Relaxed structures from a DFT study of CH3C(CH)O adsorbed on Ni/Si-terminated NiSi(111)

They can include metastable forms and reference structures, such as a clean host or a free molecule. Learned potentials proposed many of the starting structures, and made any amorphous part.

A slab (C3H4Ni42OSi48), relaxed in rev-vdW-DF2 with the first 51 atoms held:
98
Lattice="12.2077 0 0 -3.6401 9.4845 0 0 0 25" pbc="T T F"
Si 10.925 0.632 6
Si 5.643 3.794 6
Si 0.36 6.955 6
Ni 10.224 2.833 6.214
Ni 4.942 5.995 6.214
Ni -0.341 9.156 6.214
Si 5.426 0.475 6.349
Si 0.144 3.637 6.349
Si 7.069 6.798 6.349
Si 1.746 1.488 6.425
Si 8.671 4.65 6.425
Si 3.389 7.811 6.425
Ni 3.874 2.291 6.56
Ni -1.409 5.453 6.56
Ni 5.516 8.614 6.56
Si 8.455 1.331 6.774
Si 3.172 4.492 6.774
Si -2.11 7.654 6.774
Ni 6.365 2.25 7.511
Ni 1.083 5.412 7.511
Ni 8.008 8.573 7.511
Ni -0.119 1.743 7.78
Ni 6.806 4.905 7.78
Ni 1.523 8.066 7.78
Si 9.998 2.662 8.517
Si 4.716 5.824 8.517
Si -0.567 8.985 8.517
Ni 2.372 1.702 8.731
Ni 9.297 4.863 8.731
Ni 4.015 8.025 8.731
Si 6.102 0.357 8.942
Si 4.499 2.505 8.866
Si 0.82 3.518 8.942
Si -0.783 5.667 8.866
Si 7.745 6.68 8.942
Si 6.142 8.828 8.866
Ni 8.229 1.16 9.077
Ni 2.947 4.321 9.077
Ni -2.336 7.483 9.077
Si 0.603 0.2 9.291
Si 7.528 3.361 9.291
Si 2.246 6.522 9.291
Ni 10.721 1.119 10.028
Ni 5.438 4.28 10.028
Ni 0.156 7.441 10.028
Ni 4.236 0.612 10.296
Ni -1.046 3.773 10.296
Ni 5.879 6.934 10.296
Si 2.147 1.531 11.033
Si 9.072 4.692 11.033
Si 3.789 7.854 11.033
Ni 6.719 0.544 11.235
Ni 1.44 3.713 11.216
Ni 8.37 6.904 11.251
Si 8.853 1.341 11.41
Si 3.57 4.483 11.43
Si -1.695 7.671 11.418
Si 5.159 2.358 11.505
Si -0.11 5.521 11.483
Si 6.817 8.707 11.465
Ni 0.381 0.005 11.587
Ni 7.302 3.165 11.584
Ni 2.029 6.311 11.562
Si 6.658 5.388 11.72
Si -0.307 2.228 11.791
Si 1.305 8.545 11.791
Ni 9.781 3.121 12.532
Ni 4.473 6.273 12.545
Ni -0.804 9.47 12.555
Ni 4.925 8.923 12.837
Ni 3.293 2.655 12.923
Ni -1.98 5.774 12.854
Si 6.54 0.254 13.636
Si 1.258 3.442 13.625
Ni 5.743 2.49 13.74
Ni 0.453 5.692 13.708
Si 8.197 6.566 13.66
Ni 7.347 8.785 13.708
Si 0.914 0.023 13.949
Si 7.891 3.113 13.943
Ni 6.521 4.947 13.863
Si 2.563 6.51 13.908
Si 9.515 1.195 14.013
Ni -0.503 1.839 13.974
Si -1.085 7.561 14.045
Ni 1.097 8.225 13.995
Si 4.343 4.384 14.062
Si -1.074 4.061 14.229
Si 5.802 7.166 14.175
Si 4.176 0.932 14.26
C 3.448 5.427 15.448
O 5.12 7.147 15.782
H 2.655 4.928 16.017
C 4.106 6.423 16.211
H 3.212 7.832 17.526
C 3.64 6.816 17.573
H 2.881 6.127 17.961
H 4.497 6.86 18.261

A slab (C3H4Ni42OSi48), relaxed in rev-vdW-DF2 with the first 51 atoms held:
98
Lattice="12.2077 0 0 -3.6401 9.4845 0 0 0 25" pbc="T T F"
Si 10.925 0.632 6
Si 5.643 3.794 6
Si 0.36 6.955 6
Ni 10.224 2.833 6.214
Ni 4.942 5.995 6.214
Ni -0.341 9.156 6.214
Si 5.426 0.475 6.349
Si 0.144 3.637 6.349
Si 7.069 6.798 6.349
Si 1.746 1.488 6.425
Si 8.671 4.65 6.425
Si 3.389 7.811 6.425
Ni 3.874 2.291 6.56
Ni -1.409 5.453 6.56
Ni 5.516 8.614 6.56
Si 8.455 1.331 6.774
Si 3.172 4.492 6.774
Si -2.11 7.654 6.774
Ni 6.365 2.25 7.511
Ni 1.083 5.412 7.511
Ni 8.008 8.573 7.511
Ni -0.119 1.743 7.78
Ni 6.806 4.905 7.78
Ni 1.523 8.066 7.78
Si 9.998 2.662 8.517
Si 4.716 5.824 8.517
Si -0.567 8.985 8.517
Ni 2.372 1.702 8.731
Ni 9.297 4.863 8.731
Ni 4.015 8.025 8.731
Si 6.102 0.357 8.942
Si 4.499 2.505 8.866
Si 0.82 3.518 8.942
Si -0.783 5.667 8.866
Si 7.745 6.68 8.942
Si 6.142 8.828 8.866
Ni 8.229 1.16 9.077
Ni 2.947 4.321 9.077
Ni -2.336 7.483 9.077
Si 0.603 0.2 9.291
Si 7.528 3.361 9.291
Si 2.246 6.522 9.291
Ni 10.721 1.119 10.028
Ni 5.438 4.28 10.028
Ni 0.156 7.441 10.028
Ni 4.236 0.612 10.296
Ni -1.046 3.773 10.296
Ni 5.879 6.934 10.296
Si 2.147 1.531 11.033
Si 9.072 4.692 11.033
Si 3.789 7.854 11.033
Ni 6.73 0.553 11.24
Ni 1.415 3.722 11.28
Ni 8.347 6.886 11.268
Si 8.854 1.355 11.388
Si 3.572 4.497 11.423
Si -1.711 7.657 11.409
Si 6.781 8.705 11.438
Si 5.16 2.363 11.496
Si -0.109 5.545 11.454
Ni -3.256 9.476 11.55
Ni 7.293 3.162 11.557
Ni 2.028 6.326 11.581
Si -0.316 2.199 11.797
Si 6.592 5.378 11.799
Si 1.337 8.546 11.791
Ni 4.483 6.303 12.547
Ni -0.771 9.446 12.505
Ni 9.743 3.116 12.578
Ni -1.989 5.767 12.831
Ni 3.274 2.604 12.868
Ni 4.957 8.991 12.92
Si 6.552 0.291 13.645
Ni 7.452 8.739 13.578
Ni 5.702 2.511 13.728
Si 1.25 3.42 13.688
Ni 0.436 5.655 13.693
Si 8.206 6.504 13.66
Si 7.813 3.267 13.885
Si 2.569 6.333 13.943
Si -2.645 9.47 13.894
Ni -0.456 1.792 14.002
Si 4.19 4.392 14.04
Ni 6.377 5.031 14
Si -1.036 7.54 14.017
Ni 1.163 8.163 13.982
Si 9.491 1.29 14.057
Si 4.186 0.877 14.245
Si -1.138 4.083 14.179
Si 5.867 7.249 14.208
C 10.431 1.558 15.702
O 10.563 3.954 15.829
H 10.511 0.656 16.318
C 10.55 2.745 16.411
C 10.658 2.821 17.897
H -0.619 3.337 18.181
H 9.826 3.431 18.286
H 10.628 1.828 18.359

A slab (C3H4Ni42OSi48), relaxed in rev-vdW-DF2 with the first 51 atoms held:
98
Lattice="12.2077 0 0 -3.6401 9.4845 0 0 0 25" pbc="T T F"
Si 10.925 0.632 6
Si 5.643 3.794 6
Si 0.36 6.955 6
Ni 10.224 2.833 6.214
Ni 4.942 5.995 6.214
Ni -0.341 9.156 6.214
Si 5.426 0.475 6.349
Si 0.144 3.637 6.349
Si 7.069 6.798 6.349
Si 1.746 1.488 6.425
Si 8.671 4.65 6.425
Si 3.389 7.811 6.425
Ni 3.874 2.291 6.56
Ni -1.409 5.453 6.56
Ni 5.516 8.614 6.56
Si 8.455 1.331 6.774
Si 3.172 4.492 6.774
Si -2.11 7.654 6.774
Ni 6.365 2.25 7.511
Ni 1.083 5.412 7.511
Ni 8.008 8.573 7.511
Ni -0.119 1.743 7.78
Ni 6.806 4.905 7.78
Ni 1.523 8.066 7.78
Si 9.998 2.662 8.517
Si 4.716 5.824 8.517
Si -0.567 8.985 8.517
Ni 2.372 1.702 8.731
Ni 9.297 4.863 8.731
Ni 4.015 8.025 8.731
Si 6.102 0.357 8.942
Si 4.499 2.505 8.866
Si 0.82 3.518 8.942
Si -0.783 5.667 8.866
Si 7.745 6.68 8.942
Si 6.142 8.828 8.866
Ni 8.229 1.16 9.077
Ni 2.947 4.321 9.077
Ni -2.336 7.483 9.077
Si 0.603 0.2 9.291
Si 7.528 3.361 9.291
Si 2.246 6.522 9.291
Ni 10.721 1.119 10.028
Ni 5.438 4.28 10.028
Ni 0.156 7.441 10.028
Ni 4.236 0.612 10.296
Ni -1.046 3.773 10.296
Ni 5.879 6.934 10.296
Si 2.147 1.531 11.033
Si 9.072 4.692 11.033
Si 3.789 7.854 11.033
Ni 6.73 0.553 11.24
Ni 1.416 3.722 11.28
Ni 8.347 6.886 11.269
Si 8.854 1.355 11.388
Si 3.573 4.497 11.423
Si -1.711 7.657 11.409
Si 6.781 8.705 11.438
Si 5.16 2.363 11.496
Si -0.108 5.545 11.454
Ni -3.256 9.476 11.549
Ni 7.293 3.162 11.557
Ni 2.028 6.326 11.581
Si -0.316 2.199 11.797
Si 6.592 5.378 11.799
Si 1.337 8.546 11.791
Ni 4.483 6.303 12.546
Ni -0.771 9.445 12.504
Ni 9.744 3.116 12.578
Ni -1.989 5.767 12.831
Ni 3.274 2.604 12.868
Ni 4.957 8.992 12.92
Si 6.552 0.291 13.645
Ni 7.452 8.738 13.578
Ni 5.702 2.511 13.727
Si 1.251 3.42 13.687
Ni 0.437 5.655 13.693
Si 8.206 6.503 13.66
Si 7.814 3.266 13.886
Si 2.57 6.333 13.943
Si -2.645 9.469 13.894
Ni -0.454 1.792 14
Si 4.19 4.392 14.04
Ni 6.377 5.031 14
Si -1.036 7.54 14.017
Ni 1.164 8.163 13.982
Si 9.49 1.29 14.058
Si 4.187 0.877 14.245
Si -1.138 4.083 14.179
Si 5.867 7.249 14.207
C 10.43 1.554 15.703
O 10.569 3.951 15.83
H 10.516 0.652 16.316
C 10.567 2.74 16.41
C 10.71 2.814 17.893
H -0.558 3.325 18.155
H 9.891 3.427 18.302
H 10.687 1.821 18.354

A slab (C3H4Ni42OSi48), relaxed in rev-vdW-DF2 with the first 51 atoms held:
98
Lattice="12.2077 0 0 -3.6401 9.4845 0 0 0 25" pbc="T T F"
Si 10.925 0.632 6
Si 5.643 3.794 6
Si 0.36 6.955 6
Ni 10.224 2.833 6.214
Ni 4.942 5.995 6.214
Ni -0.341 9.156 6.214
Si 5.426 0.475 6.349
Si 0.144 3.637 6.349
Si 7.069 6.798 6.349
Si 1.746 1.488 6.425
Si 8.671 4.65 6.425
Si 3.389 7.811 6.425
Ni 3.874 2.291 6.56
Ni -1.409 5.453 6.56
Ni 5.516 8.614 6.56
Si 8.455 1.331 6.774
Si 3.172 4.492 6.774
Si -2.11 7.654 6.774
Ni 6.365 2.25 7.511
Ni 1.083 5.412 7.511
Ni 8.008 8.573 7.511
Ni -0.119 1.743 7.78
Ni 6.806 4.905 7.78
Ni 1.523 8.066 7.78
Si 9.998 2.662 8.517
Si 4.716 5.824 8.517
Si -0.567 8.985 8.517
Ni 2.372 1.702 8.731
Ni 9.297 4.863 8.731
Ni 4.015 8.025 8.731
Si 6.102 0.357 8.942
Si 4.499 2.505 8.866
Si 0.82 3.518 8.942
Si -0.783 5.667 8.866
Si 7.745 6.68 8.942
Si 6.142 8.828 8.866
Ni 8.229 1.16 9.077
Ni 2.947 4.321 9.077
Ni -2.336 7.483 9.077
Si 0.603 0.2 9.291
Si 7.528 3.361 9.291
Si 2.246 6.522 9.291
Ni 10.721 1.119 10.028
Ni 5.438 4.28 10.028
Ni 0.156 7.441 10.028
Ni 4.236 0.612 10.296
Ni -1.046 3.773 10.296
Ni 5.879 6.934 10.296
Si 2.147 1.531 11.033
Si 9.072 4.692 11.033
Si 3.789 7.854 11.033
Ni 6.721 0.578 11.233
Ni 1.427 3.709 11.245
Ni 8.365 6.881 11.224
Si 8.865 1.347 11.42
Si 3.571 4.491 11.418
Si -1.715 7.668 11.403
Si 5.166 2.378 11.487
Si -0.124 5.53 11.473
Si 6.813 8.687 11.508
Ni -3.261 9.472 11.53
Ni 7.298 3.169 11.586
Ni 2.035 6.323 11.574
Si 1.361 8.548 11.719
Si -0.351 2.212 11.807
Si 6.624 5.391 11.792
Ni 4.509 6.285 12.525
Ni 9.739 3.153 12.565
Ni -0.824 9.414 12.629
Ni 3.273 2.588 12.852
Ni -1.978 5.836 12.905
Ni 4.93 8.932 12.866
Si 6.541 0.314 13.643
Si 1.251 3.4 13.641
Ni 5.672 2.483 13.743
Ni 0.488 5.648 13.68
Si 8.217 6.627 13.654
Ni 7.407 8.877 13.735
Si 0.902 0.372 13.786
Ni 1.308 8.094 13.85
Si 9.443 1.234 14.044
Ni -0.618 1.97 14.027
Si 7.811 3.178 13.956
Si 4.24 4.364 14.016
Ni 6.432 5.017 13.977
Si 2.627 6.234 13.961
Si -0.896 7.509 14.064
Si -1.111 4.154 14.235
Si 5.871 7.229 14.223
Si 4.115 0.84 14.293
O -1.307 7.872 15.679
C 3.516 0.487 16.013
C -0.884 8.92 16.44
H 3.768 1.215 16.791
H -2.496 8.762 17.834
C -1.394 8.784 17.841
H -1.057 7.828 18.27
H 2.586 0.126 18.475

A slab (C3H4Ni42OSi48), relaxed in rev-vdW-DF2 with the first 51 atoms held:
98
Lattice="12.2077 0 0 -3.6401 9.4845 0 0 0 25" pbc="T T F"
Si 10.925 0.632 6
Si 5.643 3.794 6
Si 0.36 6.955 6
Ni 10.224 2.833 6.214
Ni 4.942 5.995 6.214
Ni -0.341 9.156 6.214
Si 5.426 0.475 6.349
Si 0.144 3.637 6.349
Si 7.069 6.798 6.349
Si 1.746 1.488 6.425
Si 8.671 4.65 6.425
Si 3.389 7.811 6.425
Ni 3.874 2.291 6.56
Ni -1.409 5.453 6.56
Ni 5.516 8.614 6.56
Si 8.455 1.331 6.774
Si 3.172 4.492 6.774
Si -2.11 7.654 6.774
Ni 6.365 2.25 7.511
Ni 1.083 5.412 7.511
Ni 8.008 8.573 7.511
Ni -0.119 1.743 7.78
Ni 6.806 4.905 7.78
Ni 1.523 8.066 7.78
Si 9.998 2.662 8.517
Si 4.716 5.824 8.517
Si -0.567 8.985 8.517
Ni 2.372 1.702 8.731
Ni 9.297 4.863 8.731
Ni 4.015 8.025 8.731
Si 6.102 0.357 8.942
Si 4.499 2.505 8.866
Si 0.82 3.518 8.942
Si -0.783 5.667 8.866
Si 7.745 6.68 8.942
Si 6.142 8.828 8.866
Ni 8.229 1.16 9.077
Ni 2.947 4.321 9.077
Ni -2.336 7.483 9.077
Si 0.603 0.2 9.291
Si 7.528 3.361 9.291
Si 2.246 6.522 9.291
Ni 10.721 1.119 10.028
Ni 5.438 4.28 10.028
Ni 0.156 7.441 10.028
Ni 4.236 0.612 10.296
Ni -1.046 3.773 10.296
Ni 5.879 6.934 10.296
Si 2.147 1.531 11.033
Si 9.072 4.692 11.033
Si 3.789 7.854 11.033
Ni 6.722 0.57 11.246
Ni 8.381 6.884 11.177
Ni 1.421 3.73 11.282
Si 8.86 1.344 11.411
Si 3.57 4.514 11.423
Si -1.703 7.688 11.4
Si 5.178 2.379 11.462
Si -0.121 5.548 11.454
Si 6.823 8.682 11.481
Ni 0.377 0.005 11.575
Ni 7.322 3.205 11.632
Ni 2.014 6.337 11.571
Si -0.321 2.218 11.78
Si 6.616 5.404 11.818
Si 1.32 8.552 11.791
Ni 4.486 6.307 12.541
Ni -0.793 9.47 12.543
Ni 9.747 3.123 12.581
Ni -2.011 5.808 12.792
Ni 4.935 8.904 12.825
Ni 3.292 2.619 12.857
Si 6.56 0.255 13.634
Si 8.23 6.718 13.551
Ni 5.727 2.495 13.675
Si 1.225 3.429 13.684
Ni 0.43 5.661 13.68
Ni 7.368 8.873 13.728
Si 0.943 0.074 13.931
Si 2.575 6.336 13.92
Si 9.507 1.182 14.008
Ni -0.514 1.88 13.961
Si 4.262 4.393 14.027
Ni 6.48 5.041 14.023
Si -1.071 7.564 14.018
Ni 1.144 8.169 13.979
Si 7.884 2.971 14.101
Si 4.202 0.899 14.234
Si -1.21 4.144 14.206
Si 5.845 7.242 14.247
C 7.994 4.12 15.581
O 10.382 4.376 15.784
H 7.094 4.21 16.204
C 9.13 4.571 16.223
H 9.518 6.33 17.356
C 9.101 5.322 17.515
H 8.082 5.415 17.907
H 9.742 4.825 18.259
